Relaxed structures from a DFT study of an adlayer of Al(CH3) on W(110)

They can include metastable forms and reference structures, such as a clean host or a free molecule. Learned potentials proposed many of the starting structures, and made any amorphous part.

A slab (Al12C12H36W64), relaxed in rev-vdW-DF2 with the first 32 atoms held:
124
Lattice="10.9878 0 0 -3.6626 10.3594 0 0 0 25" pbc="T T F"
W 0 0 6
W 2.747 0 6
W 5.494 0 6
W 8.241 0 6
W -0.916 2.59 6
W 1.831 2.59 6
W 4.578 2.59 6
W 7.325 2.59 6
W -1.831 5.18 6
W 0.916 5.18 6
W 3.663 5.18 6
W 6.41 5.18 6
W -2.747 7.769 6
W 0 7.769 6
W 2.747 7.769 6
W 5.494 7.769 6
W 0.916 1.295 8.243
W 3.663 1.295 8.243
W 6.41 1.295 8.243
W 9.156 1.295 8.243
W 0 3.885 8.243
W 2.747 3.885 8.243
W 5.494 3.885 8.243
W 8.241 3.885 8.243
W -0.916 6.475 8.243
W 1.831 6.475 8.243
W 4.578 6.475 8.243
W 7.325 6.475 8.243
W -1.831 9.064 8.243
W 0.916 9.064 8.243
W 3.663 9.064 8.243
W 6.41 9.064 8.243
W 10.98 0.017 10.467
W -0.92 2.601 10.493
W 1.828 2.604 10.489
W 4.58 2.577 10.475
W 7.339 2.585 10.483
W 0.906 5.183 10.465
W 3.659 5.179 10.473
W 6.416 5.172 10.495
W 9.151 5.178 10.487
W -2.745 7.779 10.488
W 0.007 7.769 10.46
W 2.747 7.771 10.465
W 5.492 7.76 10.492
W 1.842 10.346 10.468
W -0.918 10.358 10.494
W 4.585 10.357 10.478
W 5.442 3.787 12.636
W 6.423 1.248 12.707
W 0.917 1.301 12.725
W 3.665 1.324 12.713
W 9.154 1.305 12.729
W -0.007 3.907 12.728
W 2.751 3.902 12.687
W 4.571 6.434 12.706
W -0.917 6.497 12.686
W 1.841 6.478 12.671
W 7.321 6.48 12.747
W 3.678 9.029 12.712
W -1.821 9.079 12.688
W 0.911 9.073 12.697
W 6.428 9.089 12.707
W 8.224 3.879 12.784
Al 6.264 5.138 14.729
Al 5.233 0.15 14.828
Al 2.171 2.285 14.839
Al 1.07 5.193 14.822
Al 2.739 7.712 14.829
Al -0.2 7.943 14.805
Al -3.376 10.202 14.836
Al 4.643 10.267 14.837
Al 7.203 2.496 14.881
Al -0.831 2.571 14.861
Al 9.049 5.472 14.862
Al 5.929 7.753 14.851
H 4.512 3.505 15.652
H 3.97 5.182 15.68
C 4.812 4.519 15.93
C -0.566 8.111 16.733
C 5.006 0.303 16.784
C 2.59 2.318 16.782
C -0.775 2.679 16.845
C 1.214 5.152 16.797
C 8.764 5.663 16.823
C 5.958 7.142 16.769
C 2.75 7.651 16.814
H -1.639 8.265 16.836
C -3.087 10.078 16.789
C 4.739 10.116 16.819
H 3.672 2.353 16.917
C 7.124 2.677 16.869
H 6.431 6.174 16.945
H 3.936 0.303 16.995
H 5.015 4.569 17.008
H 2.271 5.018 17.05
H 8.445 6.688 17.012
H -2.013 10.145 16.969
H 5.113 9.148 17.145
H 9.073 0.497 17.245
H 5.405 1.235 17.182
H 0.233 2.48 17.216
H 6.141 3.022 17.198
H 7.868 3.377 17.239
H -1.07 3.676 17.168
H 7.993 5.013 17.243
H 3.121 6.687 17.17
H 4.947 7.062 17.17
H 1.74 7.774 17.208
H -0.066 8.955 17.201
H 7.565 9.131 17.215
H 0.092 0.521 17.348
H 2.217 1.439 17.311
H 9.53 1.99 17.337
H 2.187 3.194 17.286
H 0.652 4.342 17.252
H 0.893 6.08 17.261
H -0.329 7.221 17.312
H 3.369 8.428 17.251
H 1.796 9.832 17.333
H 3.749 10.259 17.258
H 7.324 1.729 17.365
H -1.305 5.5 17.398
H 6.514 7.849 17.394

A slab (Al12C12H36W64), relaxed in rev-vdW-DF2 with the first 32 atoms held:
124
Lattice="10.9878 0 0 -3.6626 10.3594 0 0 0 25" pbc="T T F"
W 0 0 6
W 2.747 0 6
W 5.494 0 6
W 8.241 0 6
W -0.916 2.59 6
W 1.831 2.59 6
W 4.578 2.59 6
W 7.325 2.59 6
W -1.831 5.18 6
W 0.916 5.18 6
W 3.663 5.18 6
W 6.41 5.18 6
W -2.747 7.769 6
W 0 7.769 6
W 2.747 7.769 6
W 5.494 7.769 6
W 0.916 1.295 8.243
W 3.663 1.295 8.243
W 6.41 1.295 8.243
W 9.156 1.295 8.243
W 0 3.885 8.243
W 2.747 3.885 8.243
W 5.494 3.885 8.243
W 8.241 3.885 8.243
W -0.916 6.475 8.243
W 1.831 6.475 8.243
W 4.578 6.475 8.243
W 7.325 6.475 8.243
W -1.831 9.064 8.243
W 0.916 9.064 8.243
W 3.663 9.064 8.243
W 6.41 9.064 8.243
W 2.75 0 10.494
W 8.234 0.009 10.464
W 1.812 2.59 10.464
W 4.57 2.585 10.489
W 7.323 2.595 10.488
W 10.06 2.591 10.49
W -1.825 5.17 10.485
W 0.918 5.178 10.478
W 3.671 5.185 10.49
W 6.418 5.176 10.495
W -2.733 7.771 10.476
W 0.016 7.762 10.473
W 2.744 7.771 10.466
W 5.495 7.776 10.47
W 1.834 10.353 10.461
W 7.313 10.356 10.49
W 7.396 6.551 12.637
W 0.915 1.295 12.724
W 3.656 1.278 12.686
W 6.39 1.292 12.69
W 9.136 1.299 12.725
W -0.014 3.881 12.718
W 2.725 3.858 12.693
W -0.869 6.474 12.722
W 1.869 6.473 12.724
W 4.608 6.496 12.689
W -1.851 9.049 12.718
W 0.911 9.064 12.704
W 3.669 9.06 12.672
W 6.404 9.062 12.681
W 5.475 3.88 12.754
W 8.236 3.903 12.78
Al 6.364 5.32 14.717
Al 5.287 0.131 14.81
Al 2.097 2.389 14.827
Al 3.75 4.866 14.826
Al 0.957 5.168 14.835
Al 2.851 7.787 14.834
Al -3.196 10.145 14.842
Al 4.649 10.21 14.819
Al -0.853 2.509 14.858
Al 7.047 2.584 14.879
Al -1.843 5.335 14.887
Al -0.2 7.954 14.852
H 5.619 7.611 15.442
H 7.378 7.558 15.472
C 6.477 7.008 15.763
C 5.013 0.356 16.751
C 2.436 2.15 16.758
C -0.771 2.459 16.844
C 4.248 4.895 16.764
C 0.971 5.138 16.824
C 8.636 5.428 16.834
C 3.144 7.718 16.798
C -0.192 7.971 16.837
C -2.979 9.717 16.773
C 4.866 10.094 16.785
H 2.79 1.129 16.89
C 6.976 2.633 16.871
H 6.475 6.882 16.854
H -2.816 8.642 16.897
H 4.813 1.407 16.951
H 4.816 3.984 16.972
H 7.595 5.146 17.012
H 4.213 7.747 17.011
H 5.422 9.183 17.023
H 3.218 2.811 17.136
H 4.857 5.745 17.077
H 0.492 10.143 17.096
H 9.076 0.583 17.185
H -0.27 1.546 17.172
H 5.963 2.82 17.232
H -0.204 3.295 17.244
H 1.52 4.276 17.206
H -0.041 5.101 17.221
H 1.411 6.043 17.228
H -2.257 6.457 17.196
H 0.82 8.111 17.221
H -0.807 8.79 17.214
H -2.116 10.241 17.187
H 7.269 1.665 17.283
H 9.225 2.485 17.293
H 7.614 3.391 17.318
H 2.77 6.811 17.263
H -0.576 7.052 17.272
H 2.681 8.566 17.307
H 3.913 10.036 17.308
H 5.867 0.07 17.369
H 1.55 2.271 17.384
H 3.364 4.879 17.41
H 7.147 9.979 17.389
H 9.24 4.774 17.472

A slab (Al13C13H39W64), relaxed in rev-vdW-DF2 with the first 32 atoms held:
129
Lattice="10.9878 0 0 -3.6626 10.3594 0 0 0 25" pbc="T T F"
W 0 0 6
W 2.747 0 6
W 5.494 0 6
W 8.241 0 6
W -0.916 2.59 6
W 1.831 2.59 6
W 4.578 2.59 6
W 7.325 2.59 6
W -1.831 5.18 6
W 0.916 5.18 6
W 3.663 5.18 6
W 6.41 5.18 6
W -2.747 7.769 6
W 0 7.769 6
W 2.747 7.769 6
W 5.494 7.769 6
W 0.916 1.295 8.243
W 3.663 1.295 8.243
W 6.41 1.295 8.243
W 9.156 1.295 8.243
W 0 3.885 8.243
W 2.747 3.885 8.243
W 5.494 3.885 8.243
W 8.241 3.885 8.243
W -0.916 6.475 8.243
W 1.831 6.475 8.243
W 4.578 6.475 8.243
W 7.325 6.475 8.243
W -1.831 9.064 8.243
W 0.916 9.064 8.243
W 3.663 9.064 8.243
W 6.41 9.064 8.243
W -0.005 0.012 10.467
W 2.751 0.004 10.489
W 8.244 -0.001 10.473
W 1.818 2.596 10.47
W 4.574 2.582 10.485
W 7.332 2.584 10.479
W 10.068 2.595 10.481
W -1.833 5.182 10.476
W 0.91 5.184 10.475
W 3.654 5.184 10.48
W 6.406 5.177 10.501
W -2.743 7.777 10.478
W 0.013 7.768 10.469
W 2.755 7.764 10.484
W 5.495 7.769 10.475
W 1.844 10.349 10.472
W 5.43 3.793 12.638
W 0.929 1.293 12.728
W 3.67 1.299 12.7
W 6.434 1.277 12.731
W 9.168 1.302 12.707
W -0.025 3.892 12.695
W 2.715 3.89 12.717
W -0.913 6.492 12.709
W 1.827 6.479 12.717
W 7.336 6.497 12.712
W 3.68 9.045 12.693
W -1.825 9.077 12.689
W 0.911 9.073 12.725
W 6.422 9.076 12.699
W 8.213 3.873 12.755
W 4.571 6.438 12.763
Al 6.374 5.129 14.66
Al 5.197 0.244 14.832
Al 2.176 2.377 14.834
Al -0.722 2.476 14.831
Al 0.762 5.249 14.827
Al 8.989 5.437 14.832
Al 5.731 7.735 14.833
Al 2.563 7.928 14.821
Al -0.405 8.07 14.84
Al -3.273 10.084 14.837
Al 4.642 10.318 14.805
Al 7.419 2.566 14.994
Al 3.48 5.289 14.953
H 4.386 3.548 15.294
H 5.625 2.61 15.703
C 5.409 3.688 15.685
H 5.371 3.978 16.737
C 8.414 5.378 16.74
C 6.145 7.309 16.731
C 4.821 0.435 16.767
C 2.572 2.344 16.778
C -0.504 2.471 16.798
C 0.528 5.309 16.799
H 7.218 7.456 16.835
C 2.788 7.939 16.782
C -0.493 8.243 16.811
C -3.215 9.876 16.806
C 4.562 10.227 16.777
H 3.741 0.333 16.851
H 3.641 2.446 16.937
H 7.346 5.24 16.915
C 7.457 2.568 17.05
C 3.537 5.241 16.993
H 5.944 6.274 17.016
H 7.217 0.103 17.108
H 0.545 2.514 17.052
H -0.506 5.244 17.11
H 3.781 7.6 17.064
H -2.762 8.918 17.054
H -0.927 9.209 17.062
H 8.881 0.591 17.244
H 5.078 1.408 17.185
H 10.113 1.554 17.245
H 8.879 4.535 17.249
H 0.891 6.255 17.187
H 2.676 8.942 17.162
H 4.813 9.247 17.157
H 1.031 0.294 17.303
H 2.264 1.416 17.264
H 2.1 3.167 17.313
H -0.978 3.315 17.291
H 1.062 4.502 17.297
H 8.678 6.297 17.27
H 2.076 7.312 17.305
H -1.098 7.473 17.294
H 0.495 8.219 17.27
H 6.779 9.878 17.251
H 6.738 1.825 17.393
H 7.089 3.523 17.419
H 3.653 4.225 17.352
H 4.394 5.805 17.358
H 1.578 10.043 17.434
H 2.672 5.648 17.498
H 5.667 7.917 17.504
H 8.385 2.366 17.57

A slab (Al13C13H39W64), relaxed in rev-vdW-DF2 with the first 32 atoms held:
129
Lattice="10.9878 0 0 -3.6626 10.3594 0 0 0 25" pbc="T T F"
W 0 0 6
W 2.747 0 6
W 5.494 0 6
W 8.241 0 6
W -0.916 2.59 6
W 1.831 2.59 6
W 4.578 2.59 6
W 7.325 2.59 6
W -1.831 5.18 6
W 0.916 5.18 6
W 3.663 5.18 6
W 6.41 5.18 6
W -2.747 7.769 6
W 0 7.769 6
W 2.747 7.769 6
W 5.494 7.769 6
W 0.916 1.295 8.243
W 3.663 1.295 8.243
W 6.41 1.295 8.243
W 9.156 1.295 8.243
W 0 3.885 8.243
W 2.747 3.885 8.243
W 5.494 3.885 8.243
W 8.241 3.885 8.243
W -0.916 6.475 8.243
W 1.831 6.475 8.243
W 4.578 6.475 8.243
W 7.325 6.475 8.243
W -1.831 9.064 8.243
W 0.916 9.064 8.243
W 3.663 9.064 8.243
W 6.41 9.064 8.243
W 2.751 0.005 10.484
W 8.247 0 10.472
W 10.98 0.015 10.472
W 1.815 2.595 10.473
W 4.571 2.581 10.487
W 7.324 2.593 10.49
W 10.064 2.596 10.49
W -1.83 5.182 10.478
W 0.909 5.18 10.471
W 3.664 5.177 10.482
W 6.412 5.179 10.496
W -2.74 7.779 10.474
W 0.013 7.765 10.465
W 2.752 7.765 10.473
W 5.498 7.773 10.472
W 1.841 10.348 10.467
W 0.929 1.289 12.736
W 3.656 1.275 12.688
W 6.432 1.254 12.71
W 9.162 1.296 12.729
W 5.423 3.815 12.688
W -0.026 3.893 12.711
W 2.711 3.895 12.714
W -0.906 6.488 12.707
W 1.835 6.475 12.697
W 4.575 6.462 12.732
W 7.353 6.508 12.698
W 3.674 9.042 12.691
W -1.822 9.069 12.685
W 0.91 9.064 12.713
W 6.423 9.08 12.704
W 8.209 3.871 12.763
H 5.319 2.698 14.469
Al 6.415 5.199 14.635
Al 5.228 0.19 14.814
Al -0.635 2.433 14.841
Al 2.196 2.37 14.835
Al 0.894 5.213 14.828
Al 5.756 7.705 14.823
Al 2.58 7.871 14.808
Al -0.412 8.073 14.835
Al -3.231 10.044 14.839
Al 4.689 10.227 14.823
Al 9.076 5.365 14.857
Al 7.583 2.426 14.966
Al 3.682 5.22 14.978
C 5.247 3.64 15.124
H 4.297 3.447 15.636
H 5.953 3.43 15.942
C 4.85 0.596 16.709
C 6.08 7.185 16.723
C -0.621 2.417 16.823
C 2.491 2.434 16.806
C 0.751 5.289 16.811
C 8.632 5.43 16.803
C 2.578 7.915 16.785
C -0.557 8.301 16.798
C -3.207 9.905 16.815
C 4.568 10.1 16.806
H 3.799 0.386 16.897
H 5.002 1.662 16.873
H 6.293 6.128 16.909
C 7.319 2.546 17.018
C 3.917 5.2 17.027
H -0.883 9.32 17.001
H 3.526 2.604 17.093
H 7.752 4.848 17.086
H 0.185 6.165 17.127
H 8.424 6.463 17.081
H 6.95 7.731 17.087
H 2.096 8.829 17.118
H -2.798 8.937 17.098
H 3.522 10.075 17.099
H 9.886 1.527 17.211
H 0.39 2.4 17.213
H 1.903 3.238 17.248
H -1.132 3.287 17.231
H 0.258 4.408 17.212
H 2.028 7.08 17.204
H -1.292 7.632 17.25
H 3.583 7.912 17.194
H 5.036 9.193 17.183
H 1.085 0.302 17.286
H 8.679 0.577 17.331
H 2.206 1.498 17.292
H 4.938 4.866 17.253
H 1.733 5.34 17.274
H 0.383 8.158 17.329
H 6.791 9.986 17.262
H 6.859 1.628 17.374
H 6.678 3.357 17.4
H -1.541 5.08 17.442
H 5.239 7.407 17.384
H 5.417 0.081 17.49
H 3.273 4.45 17.48
H 8.258 2.658 17.555
H 3.758 6.122 17.577

A slab (Al13C13H39W64), relaxed in rev-vdW-DF2 with the first 32 atoms held:
129
Lattice="10.9878 0 0 -3.6626 10.3594 0 0 0 25" pbc="T T F"
W 0 0 6
W 2.747 0 6
W 5.494 0 6
W 8.241 0 6
W -0.916 2.59 6
W 1.831 2.59 6
W 4.578 2.59 6
W 7.325 2.59 6
W -1.831 5.18 6
W 0.916 5.18 6
W 3.663 5.18 6
W 6.41 5.18 6
W -2.747 7.769 6
W 0 7.769 6
W 2.747 7.769 6
W 5.494 7.769 6
W 0.916 1.295 8.243
W 3.663 1.295 8.243
W 6.41 1.295 8.243
W 9.156 1.295 8.243
W 0 3.885 8.243
W 2.747 3.885 8.243
W 5.494 3.885 8.243
W 8.241 3.885 8.243
W -0.916 6.475 8.243
W 1.831 6.475 8.243
W 4.578 6.475 8.243
W 7.325 6.475 8.243
W -1.831 9.064 8.243
W 0.916 9.064 8.243
W 3.663 9.064 8.243
W 6.41 9.064 8.243
W 2.748 0.005 10.489
W 10.981 0.012 10.468
W 1.817 2.597 10.473
W 4.572 2.583 10.484
W 7.332 2.583 10.481
W 10.065 2.595 10.485
W 0.911 5.183 10.476
W 3.653 5.183 10.48
W 6.408 5.176 10.502
W 9.155 5.181 10.477
W -2.742 7.776 10.479
W 0.012 7.769 10.467
W 2.752 7.765 10.478
W 5.496 7.767 10.474
W 1.842 10.35 10.469
W 4.584 10.357 10.472
W 5.427 3.793 12.636
W 0.923 1.29 12.727
W 3.666 1.302 12.701
W 6.428 1.272 12.722
W 9.163 1.294 12.715
W -0.025 3.896 12.698
W 2.718 3.896 12.73
W -0.91 6.494 12.705
W 1.832 6.488 12.709
W 7.338 6.492 12.717
W 3.678 9.043 12.681
W -1.823 9.076 12.687
W 0.912 9.08 12.725
W 6.42 9.068 12.704
W 8.209 3.869 12.765
W 4.573 6.439 12.757
Al 6.365 5.116 14.671
Al 5.178 0.261 14.844
Al 2.161 2.382 14.83
Al -0.709 2.466 14.825
Al 0.831 5.248 14.819
Al 9.03 5.406 14.833
Al 5.784 7.698 14.842
Al 2.602 7.922 14.816
Al -0.366 8.046 14.836
Al -3.286 10.086 14.836
Al 4.656 10.248 14.806
Al 7.482 2.475 14.961
Al 3.571 5.261 14.973
H 5.594 2.7 15.437
H 4.285 3.583 15.649
C 5.37 3.733 15.748
C 2.487 2.026 16.747
C 8.444 5.659 16.715
C 5.041 0.583 16.801
H 2.753 0.969 16.773
C -0.601 2.596 16.797
H 5.564 3.829 16.819
C 0.615 5.275 16.79
H 8.27 6.731 16.821
C 5.889 7.179 16.768
C 2.579 8.077 16.784
C -0.522 8.286 16.794
C -3.163 9.804 16.791
C 4.746 10.105 16.778
H -2.821 8.779 16.944
H 4.788 1.621 16.991
C 7.488 2.528 17.003
H 0.345 3.054 17.041
C 3.515 5.249 17.019
H 7.498 5.176 16.962
H 6.098 6.126 16.955
H -0.91 9.29 16.963
H 9.088 0.511 17.132
H -0.363 4.903 17.055
H 2.171 9.032 17.083
H 5.121 9.149 17.122
H 3.332 2.568 17.17
H 9.613 3.234 17.216
H 0.69 6.275 17.212
H 1.943 7.305 17.198
H 1.213 0.106 17.281
H 5.983 0.406 17.314
H 10.36 1.625 17.298
H 7.64 3.555 17.337
H 3.159 4.262 17.317
H 1.34 4.632 17.286
H 4.935 7.344 17.262
H -1.199 7.582 17.28
H 6.656 7.744 17.302
H 3.549 7.985 17.256
H 0.429 8.228 17.314
H 6.88 9.904 17.316
H 0.624 10.326 17.29
H 3.788 10.271 17.258
H 1.649 2.159 17.43
H 6.52 2.215 17.385
H 4.525 5.34 17.417
H 8.231 1.932 17.513
H -1.857 5.353 17.51
H 2.905 5.972 17.542

A slab (Al13C13H39W64), relaxed in rev-vdW-DF2 with the first 32 atoms held:
129
Lattice="10.9878 0 0 -3.6626 10.3594 0 0 0 25" pbc="T T F"
W 0 0 6
W 2.747 0 6
W 5.494 0 6
W 8.241 0 6
W -0.916 2.59 6
W 1.831 2.59 6
W 4.578 2.59 6
W 7.325 2.59 6
W -1.831 5.18 6
W 0.916 5.18 6
W 3.663 5.18 6
W 6.41 5.18 6
W -2.747 7.769 6
W 0 7.769 6
W 2.747 7.769 6
W 5.494 7.769 6
W 0.916 1.295 8.243
W 3.663 1.295 8.243
W 6.41 1.295 8.243
W 9.156 1.295 8.243
W 0 3.885 8.243
W 2.747 3.885 8.243
W 5.494 3.885 8.243
W 8.241 3.885 8.243
W -0.916 6.475 8.243
W 1.831 6.475 8.243
W 4.578 6.475 8.243
W 7.325 6.475 8.243
W -1.831 9.064 8.243
W 0.916 9.064 8.243
W 3.663 9.064 8.243
W 6.41 9.064 8.243
W 0.001 0.001 10.496
W 2.748 0.01 10.496
W -0.91 2.579 10.486
W 1.82 2.602 10.473
W 4.568 2.592 10.498
W 7.329 2.58 10.475
W -1.822 5.175 10.469
W 0.905 5.188 10.482
W 3.652 5.19 10.486
W 6.396 5.161 10.461
W -2.731 7.776 10.465
W -0.001 7.768 10.483
W 2.74 7.775 10.467
W 5.5 7.771 10.468
W 1.833 10.358 10.461
W 4.589 10.358 10.47
W 7.333 6.414 12.603
W 0.955 1.327 12.735
W 3.676 1.293 12.702
W 6.427 1.294 12.689
W 8.228 3.823 12.695
W -0.021 3.9 12.711
W 2.736 3.914 12.729
W 5.452 3.893 12.708
W 1.806 6.493 12.721
W 4.53 6.513 12.719
W -1.836 9.054 12.742
W 0.911 9.082 12.706
W 3.668 9.072 12.668
W 6.43 9.055 12.727
W 9.18 1.252 12.768
W -0.928 6.481 12.763
H 5.709 2.894 14.453
Al 6.087 5.8 14.702
Al 5.329 0.174 14.79
Al -0.614 2.486 14.848
Al 8.982 5.093 14.835
Al 0.831 5.242 14.842
Al 7.864 7.697 14.75
Al 2.788 7.828 14.797
Al 2.286 2.424 14.869
Al -0.247 8.123 14.879
Al 4.869 9.946 14.861
Al -3.149 10.3 14.874
Al 7.641 2.248 14.964
Al 3.647 5.092 14.995
C 5.535 3.853 15.095
H 4.748 3.432 15.732
H 6.408 3.894 15.764
H 5.657 7.742 16.194
C 6.594 7.189 16.33
C 4.893 0.557 16.672
H 6.323 6.184 16.72
H 3.816 0.423 16.77
C -0.524 2.31 16.828
C 2.616 2.548 16.837
C 0.69 5.236 16.822
C 8.627 5.225 16.813
C 2.706 7.814 16.774
C -3.046 9.929 16.844
H 5.107 1.605 16.879
C -0.423 8.234 16.862
C 4.709 9.933 16.858
C 7.364 2.383 16.994
H 10.002 1.385 17.149
H 3.662 2.759 17.064
H 7.643 4.845 17.106
C 4.055 5.243 17.051
H 2.208 8.715 17.123
H -2.598 8.964 17.07
H -0.662 9.258 17.146
H 3.657 9.94 17.136
H 0.503 2.283 17.181
H 0.285 4.295 17.179
H 0.043 6.036 17.174
H 8.707 6.244 17.198
H 2.155 6.962 17.156
H 7.079 7.589 17.231
H 3.696 7.798 17.224
H 1.255 0.317 17.325
H 8.817 0.439 17.34
H 6.587 3.089 17.316
H 2.037 3.361 17.276
H 4.799 4.487 17.341
H 1.657 5.359 17.301
H 4.47 6.211 17.332
H -1.225 7.6 17.256
H 5.156 9.048 17.318
H 6.971 9.956 17.337
H 7.051 1.42 17.389
H 2.38 1.63 17.384
H -1.034 3.114 17.352
H -1.634 4.639 17.374
H 0.486 7.959 17.395
H 8.269 2.662 17.531
H 1.705 10.332 17.468
H 3.21 5.082 17.726

A slab (Al14C14H42W64), relaxed in rev-vdW-DF2 with the first 32 atoms held:
134
Lattice="10.9878 0 0 -3.6626 10.3594 0 0 0 25" pbc="T T F"
W 0 0 6
W 2.747 0 6
W 5.494 0 6
W 8.241 0 6
W -0.916 2.59 6
W 1.831 2.59 6
W 4.578 2.59 6
W 7.325 2.59 6
W -1.831 5.18 6
W 0.916 5.18 6
W 3.663 5.18 6
W 6.41 5.18 6
W -2.747 7.769 6
W 0 7.769 6
W 2.747 7.769 6
W 5.494 7.769 6
W 0.916 1.295 8.243
W 3.663 1.295 8.243
W 6.41 1.295 8.243
W 9.156 1.295 8.243
W 0 3.885 8.243
W 2.747 3.885 8.243
W 5.494 3.885 8.243
W 8.241 3.885 8.243
W -0.916 6.475 8.243
W 1.831 6.475 8.243
W 4.578 6.475 8.243
W 7.325 6.475 8.243
W -1.831 9.064 8.243
W 0.916 9.064 8.243
W 3.663 9.064 8.243
W 6.41 9.064 8.243
W 2.729 0.025 10.459
W 10.979 0.003 10.475
W 1.827 2.611 10.481
W 4.594 2.589 10.476
W 7.321 2.564 10.482
W 10.069 2.579 10.474
W -1.829 5.183 10.456
W 0.903 5.198 10.464
W 3.674 5.181 10.489
W 6.414 5.167 10.493
W 0.001 7.794 10.486
W 2.765 7.762 10.475
W 5.491 7.75 10.483
W 8.23 7.761 10.477
W 4.578 10.345 10.495
W 1.828 10.35 10.498
W 8.268 3.866 12.636
W 2.791 3.96 12.64
W 0.938 9.132 12.649
W 0.864 1.329 12.712
W 3.632 1.332 12.701
W 0.019 3.929 12.705
W -0.941 6.526 12.701
W 1.813 6.504 12.711
W 7.325 6.466 12.737
W 3.669 8.989 12.746
W -1.817 9.124 12.688
W 6.423 9.051 12.682
W 6.418 1.236 12.764
W 9.132 1.27 12.787
W 5.526 3.829 12.789
W 4.618 6.409 12.783
Al 1.927 2.55 14.684
Al 9.017 5.202 14.689
Al 2.689 0.012 14.819
Al 10.779 0.027 14.806
Al 7.395 2.732 14.803
Al 1.015 5.079 14.837
Al 0.208 7.532 14.778
Al 5.665 7.817 14.836
Al 4.838 2.084 14.884
Al -0.829 2.669 14.889
Al 3.045 7.254 14.919
Al -2.485 7.854 14.881
Al 3.924 10.335 14.962
Al 5.133 5.029 15.109
H 0.938 10.097 15.392
H 2.05 8.964 15.777
C 0.964 9.069 15.794
H 2.767 4.858 15.981
H 7.184 4.756 16.119
C 2.404 3.83 16.16
H 3.373 3.329 16.279
C 7.98 5.47 16.336
H 7.471 6.425 16.394
C 0.249 5.946 16.546
C 10.424 0.184 16.746
C 2.325 0.506 16.738
H -0.795 5.694 16.716
H 9.405 0.548 16.825
C 7.625 2.775 16.8
C 5.798 7.757 16.831
C 4.799 1.754 16.889
C -0.458 2.966 16.875
H 0.338 6.995 16.86
C -1.926 8.035 16.866
H 0.697 9.108 16.857
C 3.613 10.091 16.944
H 4.761 0.682 17.041
H 2.118 1.556 16.979
H 8.49 3.369 17.04
C 2.838 7.045 16.965
C 5.046 4.813 17.142
H -0.983 8.54 17.055
H -2.196 10.311 17.064
H 6.401 0.305 17.235
H 0.559 2.693 17.154
H 1.948 3.812 17.155
H -0.614 3.997 17.188
H 5.424 6.819 17.212
H 6.812 7.848 17.209
H 3.381 9.054 17.16
H 0.062 0.895 17.259
H 7.747 1.803 17.268
H 6.795 3.291 17.274
H 8.341 5.239 17.347
H 0.827 5.437 17.325
H 2.589 6.036 17.288
H 5.213 8.564 17.262
H 6.814 9.611 17.295
H 3.14 0.203 17.394
H 5.698 2.094 17.384
H 4.904 3.774 17.419
H -1.889 7.084 17.392
H 2.045 7.678 17.368
H -2.666 8.644 17.388
H 3.954 2.155 17.452
H 9.875 2.352 17.484
H 3.744 7.306 17.505
H 8.074 0.008 17.636
H 5.961 5.145 17.641
H 4.216 5.353 17.597
